Relaxed structures: Pa-3 RuSe2(100) on I-4 ZnIn2Te4(100)

2 cells of RuSe2(100) on 1 of ZnIn2Te4(100), with [010] along [010]; the film is strained by +3.9% and +3.3% in the plane and −1.6% along its normal. The learned potential PET-MAD placed the film on the substrate, for up to three pairs of terminations. DFT then relaxed up to 6 Å on each side of the interface, with the rest of the substrate held and the rest of the film rigid, and the same atoms of each slab alone.

The interface (16 In, 32 Ru, 64 Se, 32 Te and 8 Zn atoms), relaxed in r2SCAN+rVV10:
152
Lattice="6.1529 0 0 0 12.3832 0 0 0 61.44" pbc="T T F"
Te 4.676 10.902 6.685
Te 1.627 7.568 6.751
In 0.036 9.179 8.255
Zn 2.68 6.663 8.844
In 3.502 11.873 8.899
Te 1.449 4.566 9.833
Te 4.843 1.67 9.963
Te 4.487 7.923 10.194
Te 1.483 10.669 10.29
Zn 0.001 0.03 11.627
In 3.058 3.113 11.622
In 6.142 6.186 11.626
Te 4.524 10.746 12.928
Te 1.766 7.829 13.065
Te 1.31 1.637 13.247
Te 4.705 4.555 13.384
In 3.076 0 14.694
Zn 3.076 6.192 14.694
In 0 9.287 14.694
Te 1.447 4.555 16.004
Te 4.843 1.637 16.142
Te 4.387 7.829 16.323
Te 1.629 10.746 16.46
Zn 0 0 17.77
In 3.076 3.096 17.77
In 0 6.192 17.77
Te 4.524 10.746 19.081
Te 1.766 7.829 19.218
Te 1.31 1.637 19.4
Te 4.705 4.555 19.537
In 3.076 0 20.847
Zn 3.076 6.192 20.847
In 0 9.287 20.847
Te 1.447 4.555 22.157
Te 4.843 1.637 22.294
Te 4.387 7.829 22.476
Te 1.629 10.746 22.613
Zn 0 0 23.924
In 3.076 3.096 23.924
In 0 6.192 23.924
Te 4.524 10.746 25.234
Te 1.766 7.829 25.371
Te 1.31 1.637 25.552
Te 4.705 4.555 25.69
In 2.899 12.199 26.899
In 6.067 9.158 27.015
Zn 3.211 6.285 27.093
Te 4.5 1.728 28.073
Te 1.441 5.053 28.563
Te 1.56 10.661 28.833
Te 4.531 7.802 28.857
Zn 6.107 0.203 29.256
In 2.922 3.181 29.977
In 0.671 6.879 30.878
Te 0.775 1.672 31.224
Te 5.27 4.162 31.257
Se 2.191 4.732 32.927
Se 3.68 7.866 32.885
Se 2.151 10.948 32.896
Se 3.69 1.633 32.971
Ru 1.407 0.884 33.627
Ru 1.445 7.009 33.553
Ru 4.446 3.918 33.652
Ru 4.362 10.087 33.683
Se 5.19 0.111 34.235
Se 5.211 6.326 34.215
Se 0.624 9.397 34.178
Se 0.656 3.232 34.31
Se 2.131 6.347 35.814
Se 3.707 9.419 35.832
Se 2.13 0.129 35.851
Se 3.711 3.241 35.891
Ru 4.46 0.878 36.534
Ru 1.385 3.982 36.535
Ru 4.465 7.081 36.508
Ru 1.386 10.171 36.503
Se 0.638 1.629 37.219
Se 5.204 4.737 37.219
Se 0.639 7.824 37.197
Se 5.214 10.919 37.212
Se 3.719 1.623 38.776
Se 2.132 4.718 38.773
Se 3.719 7.815 38.776
Se 2.132 10.909 38.773
Ru 1.388 0.881 39.465
Ru 4.46 3.977 39.463
Ru 1.388 7.073 39.465
Ru 4.46 10.169 39.463
Se 5.205 0.142 40.152
Se 0.644 3.239 40.151
Se 5.205 6.334 40.152
Se 0.644 9.431 40.151
Se 2.129 0.144 41.711
Se 3.722 3.239 41.708
Se 2.129 6.335 41.711
Se 3.722 9.431 41.708
Ru 4.467 0.883 42.396
Ru 1.386 3.979 42.395
Ru 4.467 7.075 42.396
Ru 1.386 10.171 42.395
Se 0.644 1.623 43.084
Se 5.209 4.719 43.082
Se 0.644 7.814 43.084
Se 5.209 10.911 43.082
Se 3.719 1.623 44.64
Se 2.132 4.718 44.638
Se 3.719 7.815 44.64
Se 2.132 10.909 44.638
Ru 1.388 0.881 45.329
Ru 4.46 3.977 45.327
Ru 1.388 7.073 45.329
Ru 4.46 10.169 45.327
Se 5.205 0.142 46.016
Se 0.644 3.239 46.015
Se 5.205 6.334 46.016
Se 0.644 9.431 46.015
Se 2.129 0.144 47.575
Se 3.722 3.239 47.572
Se 2.129 6.335 47.575
Se 3.722 9.431 47.572
Ru 4.467 0.883 48.26
Ru 1.386 3.979 48.259
Ru 4.467 7.075 48.26
Ru 1.386 10.171 48.259
Se 0.644 1.623 48.948
Se 5.209 4.719 48.946
Se 0.644 7.814 48.948
Se 5.209 10.911 48.946
Se 3.706 1.652 50.505
Se 2.146 4.748 50.505
Se 3.706 7.844 50.505
Se 2.146 10.94 50.505
Ru 1.397 0.893 51.194
Ru 4.457 3.988 51.193
Ru 1.397 7.085 51.194
Ru 4.457 10.18 51.193
Se 5.212 0.129 51.852
Se 0.64 3.228 51.853
Se 5.212 6.321 51.852
Se 0.64 9.419 51.853
Se 2.142 0.103 53.537
Se 3.708 3.198 53.533
Se 2.142 6.294 53.537
Se 3.708 9.39 53.533
Ru 4.558 0.788 54.001
Ru 1.292 3.885 54.002
Ru 4.558 6.98 54.001
Ru 1.292 10.077 54.002
Se 0.587 1.663 54.761
Se 5.257 4.757 54.761
Se 0.587 7.854 54.761
Se 5.257 10.949 54.761

The strained slab of Pa-3 RuSe2(100) alone (32 Ru and 64 Se atoms), relaxed in r2SCAN+rVV10:
96
Lattice="6.1529 0 0 0 12.3832 0 0 0 35.84" pbc="T T F"
Se 3.651 1.674 7.017
Se 2.179 4.77 7.018
Se 3.651 7.865 7.017
Se 2.179 10.962 7.018
Ru 1.469 0.787 7.768
Ru 4.36 3.883 7.767
Ru 1.469 6.979 7.768
Ru 4.36 10.075 7.767
Se 5.211 0.095 8.269
Se 0.619 3.19 8.269
Se 5.211 6.286 8.269
Se 0.619 9.382 8.269
Se 2.132 0.132 9.914
Se 3.697 3.227 9.914
Se 2.132 6.323 9.914
Se 3.697 9.419 9.914
Ru 4.458 0.882 10.578
Ru 1.372 3.978 10.578
Ru 4.458 7.074 10.578
Ru 1.372 10.169 10.578
Se 0.626 1.63 11.277
Se 5.204 4.727 11.276
Se 0.626 7.822 11.277
Se 5.204 10.919 11.276
Se 3.709 1.619 12.834
Se 2.122 4.713 12.832
Se 3.709 7.811 12.834
Se 2.122 10.905 12.832
Ru 1.378 0.877 13.523
Ru 4.45 3.973 13.521
Ru 1.378 7.069 13.523
Ru 4.45 10.165 13.521
Se 5.196 0.138 14.21
Se 0.634 3.235 14.209
Se 5.196 6.33 14.21
Se 0.634 9.427 14.209
Se 2.119 0.14 15.769
Se 3.712 3.235 15.767
Se 2.119 6.331 15.769
Se 3.712 9.427 15.767
Ru 4.457 0.879 16.454
Ru 1.376 3.975 16.453
Ru 4.457 7.071 16.454
Ru 1.376 10.167 16.453
Se 0.634 1.619 17.142
Se 5.199 4.715 17.14
Se 0.634 7.81 17.142
Se 5.199 10.906 17.14
Se 3.709 1.619 18.698
Se 2.122 4.713 18.696
Se 3.709 7.811 18.698
Se 2.122 10.905 18.696
Ru 1.378 0.877 19.387
Ru 4.45 3.973 19.385
Ru 1.378 7.069 19.387
Ru 4.45 10.165 19.385
Se 5.196 0.138 20.075
Se 0.634 3.235 20.073
Se 5.196 6.33 20.075
Se 0.634 9.427 20.073
Se 2.119 0.14 21.633
Se 3.712 3.235 21.631
Se 2.119 6.331 21.633
Se 3.712 9.427 21.631
Ru 4.457 0.879 22.319
Ru 1.376 3.975 22.317
Ru 4.457 7.071 22.319
Ru 1.376 10.167 22.317
Se 0.634 1.619 23.006
Se 5.199 4.715 23.004
Se 0.634 7.81 23.006
Se 5.199 10.906 23.004
Se 3.696 1.648 24.563
Se 2.136 4.744 24.563
Se 3.696 7.84 24.563
Se 2.136 10.936 24.563
Ru 1.387 0.889 25.253
Ru 4.447 3.984 25.251
Ru 1.387 7.081 25.253
Ru 4.447 10.176 25.251
Se 5.202 0.125 25.91
Se 0.63 3.223 25.911
Se 5.202 6.317 25.91
Se 0.63 9.415 25.911
Se 2.132 0.099 27.595
Se 3.698 3.194 27.591
Se 2.132 6.29 27.595
Se 3.698 9.386 27.591
Ru 4.548 0.784 28.059
Ru 1.282 3.881 28.06
Ru 4.548 6.976 28.059
Ru 1.282 10.073 28.06
Se 0.578 1.659 28.819
Se 5.247 4.753 28.819
Se 0.578 7.85 28.819
Se 5.247 10.944 28.819
